Relaxed structures from a DFT study of O at the coincidence interface of Ir(111) with Ti-terminated TiN(111)

They can include metastable forms and reference structures, such as a clean host or a free molecule. Learned potentials proposed many of the starting structures, and made any amorphous part.

A slab (Ir96N39OTi52, net moment 8.3 μB), relaxed in r2SCAN with the first 42 atoms held:
188
Lattice="10.8748 0 0 -5.4374 9.4178 0 0 0 33.45" pbc="T T F"
N 9.21 0.513 12.511
N 1.273 1.18 12.511
N 4.221 1.892 12.548
N 7.12 2.71 12.548
N -0.82 3.412 12.482
N 2.065 4.091 12.491
N 4.962 4.812 12.548
N -2.931 5.579 12.491
N -0.003 6.277 12.458
N 2.887 7.002 12.482
N 5.82 7.72 12.511
N -2.076 8.417 12.482
N 0.857 9.162 12.491
Ti 2.953 0.66 13.664
Ti 5.983 1.402 13.664
Ti 8.821 2.228 13.664
Ti 0.802 2.857 13.676
Ti 3.657 3.531 13.664
Ti 6.663 4.481 13.664
Ti -1.256 5.127 13.667
Ti 1.619 5.767 13.667
Ti 4.529 6.525 13.664
Ti -3.367 7.29 13.676
Ti -0.372 7.937 13.667
Ti 2.556 8.684 13.676
Ti 5.435 9.417 13.651
Ir -0.034 1.551 15.805
Ir -1.351 3.859 15.848
Ir -0.003 6.277 15.814
Ir 2.764 6.319 15.848
Ir 4.106 8.614 15.805
Ir -4.081 8.667 15.805
Ir -1.423 8.653 15.848
Ir 8.103 1.493 15.865
Ir 2.675 1.649 15.865
Ir 1.406 3.979 15.853
Ir -2.698 6.206 15.853
Ir 5.525 6.271 15.865
Ir 1.283 8.647 15.853
Ir 5.364 1.596 15.988
Ir 6.804 3.847 15.988
Ir 4.135 3.97 15.988
Ti 2.924 0.724 6.504
Ti 5.852 1.449 6.509
Ti 8.779 2.172 6.503
Ti 0.834 2.896 6.503
Ti 3.762 3.62 6.509
Ti 6.687 4.344 6.509
Ti -1.259 5.067 6.503
Ti 1.672 5.795 6.503
Ti 4.598 6.518 6.503
Ti -3.351 7.243 6.502
Ti -0.423 7.969 6.503
Ti 2.506 8.693 6.502
Ti 5.434 9.417 6.5
N 4.599 0.241 7.615
N 7.526 0.968 7.615
N -0.419 1.69 7.61
N 2.51 2.411 7.615
N 5.434 3.138 7.619
N 8.36 3.863 7.615
N 0.416 4.585 7.611
N 3.343 5.31 7.615
N 6.267 6.034 7.615
N -1.678 6.76 7.61
N 1.252 7.486 7.611
N 4.178 8.21 7.61
N -3.768 8.931 7.61
Ti 9.199 0.485 8.817
Ti 1.255 1.204 8.818
Ti 4.185 1.93 8.829
Ti 7.106 2.66 8.83
Ti -0.842 3.381 8.82
Ti 2.087 4.098 8.819
Ti 5.013 4.824 8.829
Ti -2.935 5.556 8.818
Ti -0.003 6.277 8.812
Ti 2.925 6.998 8.82
Ti 5.85 7.725 8.818
Ti -2.091 8.452 8.82
Ti 0.839 9.177 8.818
N 2.929 0.716 10.066
N 5.856 1.452 10.076
N 8.784 2.179 10.066
N 0.841 2.892 10.06
N 3.763 3.615 10.076
N 6.683 4.346 10.076
N -1.259 5.07 10.055
N 1.67 5.793 10.055
N 4.589 6.518 10.066
N -3.356 7.239 10.06
N -0.421 7.968 10.055
N 2.506 8.7 10.06
N 5.434 9.416 10.063
Ti 4.613 0.233 11.319
Ti 7.543 0.977 11.312
Ti -0.409 1.695 11.297
Ti 2.509 2.392 11.312
Ti 8.36 3.879 11.319
Ti 0.423 4.585 11.31
Ti 3.33 5.302 11.318
Ti 6.25 6.043 11.312
Ti -1.681 6.753 11.309
Ti 1.249 7.492 11.309
Ti 4.168 8.217 11.296
Ti -3.768 8.919 11.297
Ti 5.434 3.138 11.352
Ir 1.344 0.803 18.115
Ir 9.502 0.764 18.115
Ir 0.007 3.152 18.119
Ir -1.345 5.478 18.137
Ir 1.356 5.518 18.134
Ir -2.714 7.834 18.119
Ir -0.026 7.837 18.135
Ir 2.698 7.849 18.117
Ir 5.457 7.849 18.114
Ir 4.033 0.783 18.155
Ir 6.756 0.761 18.151
Ir 5.433 3.138 18.193
Ir 8.176 3.107 18.158
Ir 2.714 3.183 18.15
Ir 4.094 5.531 18.155
Ir 6.835 5.471 18.153
Ir 8.151 0 20.342
Ir 10.872 -0.001 20.334
Ir -1.346 2.338 20.344
Ir 1.361 2.354 20.343
Ir 0.013 4.704 20.344
Ir -1.368 7.062 20.344
Ir 1.354 7.073 20.342
Ir 4.078 7.08 20.344
Ir 6.792 7.066 20.342
Ir -2.738 9.414 20.346
Ir 6.792 2.341 20.364
Ir 4.066 2.357 20.364
Ir -2.71 4.694 20.352
Ir 2.722 4.727 20.354
Ir 5.435 4.714 20.363
Ir -0.021 9.414 20.355
Ir -0.004 1.57 22.584
Ir 2.712 1.566 22.573
Ir 5.436 1.57 22.586
Ir 8.158 1.57 22.577
Ir -1.367 3.926 22.553
Ir 1.352 3.924 22.578
Ir 4.078 3.925 22.585
Ir 6.806 3.929 22.561
Ir -2.721 6.269 22.554
Ir -0.006 6.277 22.564
Ir 2.717 6.281 22.57
Ir 5.437 6.281 22.578
Ir -4.081 8.629 22.584
Ir -1.366 8.628 22.578
Ir 1.357 8.633 22.57
Ir 4.078 8.635 22.575
Ir 1.359 0.786 24.775
Ir 4.071 0.785 24.773
Ir 6.794 0.786 24.781
Ir 9.515 0.786 24.785
Ir 0.014 3.13 24.8
Ir 2.715 3.136 24.772
Ir 5.419 3.131 24.801
Ir 8.156 3.142 24.775
Ir -1.363 5.491 24.771
Ir 1.356 5.493 24.777
Ir 4.077 5.494 24.782
Ir 6.799 5.492 24.774
Ir -0.007 7.847 24.778
Ir 2.716 7.849 24.774
Ir 5.437 7.849 24.785
Ir -2.722 7.865 24.8
Ir -1.357 2.358 26.95
Ir 6.791 2.356 26.949
Ir -0.001 4.705 26.947
Ir 5.435 4.705 26.949
Ir 8.154 4.709 26.946
Ir 2.717 4.761 26.948
Ir -1.365 7.064 26.947
Ir 0.042 9.391 26.948
Ir 8.154 0.008 26.956
Ir 1.332 2.372 27.025
Ir 4.103 2.367 27.023
Ir -4.077 7.064 26.95
Ir 1.353 7.062 26.951
Ir 4.082 7.062 26.955
Ir -2.719 9.387 27.024
Ir 5.393 9.394 26.953
O 2.717 1.57 28.287

A slab (Ir96N39OTi52, net moment 8.3 μB), relaxed in r2SCAN with the first 42 atoms held:
188
Lattice="10.8748 0 0 -5.4374 9.4178 0 0 0 33.45" pbc="T T F"
N 9.21 0.513 12.511
N 1.273 1.18 12.511
N 4.221 1.892 12.548
N 7.12 2.71 12.548
N -0.82 3.412 12.482
N 2.065 4.091 12.491
N 4.962 4.812 12.548
N -2.931 5.579 12.491
N -0.003 6.277 12.458
N 2.887 7.002 12.482
N 5.82 7.72 12.511
N -2.076 8.417 12.482
N 0.857 9.162 12.491
Ti 2.953 0.66 13.664
Ti 5.983 1.402 13.664
Ti 8.821 2.228 13.664
Ti 0.802 2.857 13.676
Ti 3.657 3.531 13.664
Ti 6.663 4.481 13.664
Ti -1.256 5.127 13.667
Ti 1.619 5.767 13.667
Ti 4.529 6.525 13.664
Ti -3.367 7.29 13.676
Ti -0.372 7.937 13.667
Ti 2.556 8.684 13.676
Ti 5.435 9.417 13.651
Ir -0.034 1.551 15.805
Ir -1.351 3.859 15.848
Ir -0.003 6.277 15.814
Ir 2.764 6.319 15.848
Ir 4.106 8.614 15.805
Ir -4.081 8.667 15.805
Ir -1.423 8.653 15.848
Ir 8.103 1.493 15.865
Ir 2.675 1.649 15.865
Ir 1.406 3.979 15.853
Ir -2.698 6.206 15.853
Ir 5.525 6.271 15.865
Ir 1.283 8.647 15.853
Ir 5.364 1.596 15.988
Ir 6.804 3.847 15.988
Ir 4.135 3.97 15.988
Ti 2.924 0.724 6.504
Ti 5.852 1.449 6.509
Ti 8.778 2.172 6.504
Ti 0.834 2.896 6.503
Ti 3.762 3.62 6.509
Ti 6.687 4.344 6.509
Ti -1.259 5.067 6.503
Ti 1.672 5.795 6.503
Ti 4.598 6.518 6.504
Ti -3.351 7.243 6.502
Ti -0.424 7.969 6.503
Ti 2.506 8.693 6.503
Ti 5.434 9.417 6.5
N 4.599 0.241 7.615
N 7.526 0.969 7.615
N -0.42 1.69 7.61
N 2.51 2.411 7.615
N 5.434 3.138 7.619
N 8.36 3.863 7.615
N 0.416 4.585 7.611
N 3.343 5.31 7.615
N 6.267 6.034 7.615
N -1.678 6.76 7.611
N 1.252 7.486 7.611
N 4.178 8.21 7.61
N -3.768 8.931 7.61
Ti 9.199 0.485 8.817
Ti 1.255 1.204 8.818
Ti 4.184 1.93 8.829
Ti 7.106 2.66 8.829
Ti -0.842 3.381 8.82
Ti 2.087 4.098 8.819
Ti 5.013 4.824 8.829
Ti -2.935 5.556 8.818
Ti -0.003 6.277 8.812
Ti 2.925 6.998 8.82
Ti 5.85 7.725 8.817
Ti -2.091 8.452 8.82
Ti 0.839 9.177 8.818
N 2.929 0.716 10.066
N 5.856 1.452 10.076
N 8.784 2.179 10.066
N 0.84 2.892 10.06
N 3.763 3.615 10.076
N 6.683 4.346 10.076
N -1.259 5.07 10.055
N 1.67 5.793 10.055
N 4.589 6.518 10.066
N -3.356 7.239 10.06
N -0.421 7.968 10.055
N 2.506 8.7 10.06
N 5.434 9.416 10.064
Ti 4.613 0.233 11.319
Ti 7.543 0.978 11.312
Ti -0.409 1.695 11.297
Ti 2.51 2.392 11.312
Ti 8.36 3.878 11.319
Ti 0.423 4.586 11.309
Ti 3.33 5.302 11.319
Ti 6.251 6.043 11.313
Ti -1.681 6.754 11.31
Ti 1.249 7.491 11.309
Ti 4.168 8.217 11.297
Ti -3.768 8.919 11.297
Ti 5.434 3.137 11.352
Ir 1.343 0.803 18.115
Ir 9.502 0.762 18.116
Ir 0.006 3.153 18.119
Ir 2.714 3.183 18.149
Ir -1.342 5.479 18.132
Ir 1.357 5.517 18.135
Ir -2.713 7.833 18.119
Ir -0.025 7.837 18.136
Ir 2.7 7.849 18.12
Ir 5.456 7.849 18.117
Ir 4.032 0.783 18.154
Ir 6.756 0.76 18.151
Ir 5.433 3.137 18.192
Ir 8.176 3.103 18.156
Ir 4.094 5.531 18.155
Ir 6.834 5.472 18.151
Ir 8.15 0 20.346
Ir 10.873 -0.001 20.336
Ir -1.349 2.345 20.344
Ir 1.36 2.355 20.341
Ir 0.008 4.705 20.344
Ir -1.369 7.054 20.344
Ir 1.351 7.071 20.343
Ir 4.079 7.077 20.348
Ir 6.798 7.057 20.342
Ir -2.737 9.411 20.343
Ir 6.796 2.345 20.363
Ir 4.067 2.357 20.363
Ir -2.708 4.693 20.353
Ir 2.723 4.725 20.352
Ir 5.443 4.713 20.362
Ir -0.023 9.414 20.352
Ir 0 1.565 22.575
Ir 2.71 1.565 22.576
Ir 5.436 1.564 22.576
Ir 8.157 1.565 22.575
Ir -1.358 3.915 22.57
Ir 1.357 3.922 22.57
Ir 4.074 3.927 22.576
Ir 6.797 3.923 22.579
Ir -2.727 6.281 22.57
Ir 0.003 6.28 22.564
Ir 2.718 6.28 22.569
Ir 5.434 6.282 22.576
Ir -4.083 8.634 22.575
Ir -1.365 8.631 22.571
Ir 1.358 8.633 22.569
Ir 4.077 8.634 22.585
Ir -1.359 5.492 24.734
Ir 1.359 0.784 24.785
Ir 4.074 0.781 24.774
Ir 6.793 0.784 24.781
Ir 9.514 0.789 24.774
Ir 2.716 3.139 24.773
Ir 5.436 3.138 24.775
Ir 8.159 3.149 24.794
Ir -0.002 3.15 24.794
Ir 1.346 5.49 24.791
Ir 4.077 5.493 24.782
Ir 6.807 5.488 24.793
Ir -2.712 7.837 24.794
Ir -0.013 7.837 24.79
Ir 2.71 7.845 24.771
Ir 5.44 7.845 24.774
Ir 5.433 0.005 26.95
Ir 8.155 0 26.949
Ir 9.516 2.31 26.948
Ir 2.722 4.703 26.95
Ir 1.396 7.085 26.944
Ir 4.077 7.065 26.949
Ir 6.755 7.084 26.948
Ir 2.719 0.002 26.952
Ir 10.872 -0.001 26.951
Ir 1.368 2.352 26.953
Ir 4.078 2.352 26.952
Ir 6.792 2.353 26.95
Ir 0.032 4.689 27.023
Ir 5.433 4.705 26.951
Ir 8.125 4.691 27.023
Ir -1.36 7.096 27.022
O -1.359 5.492 28.271
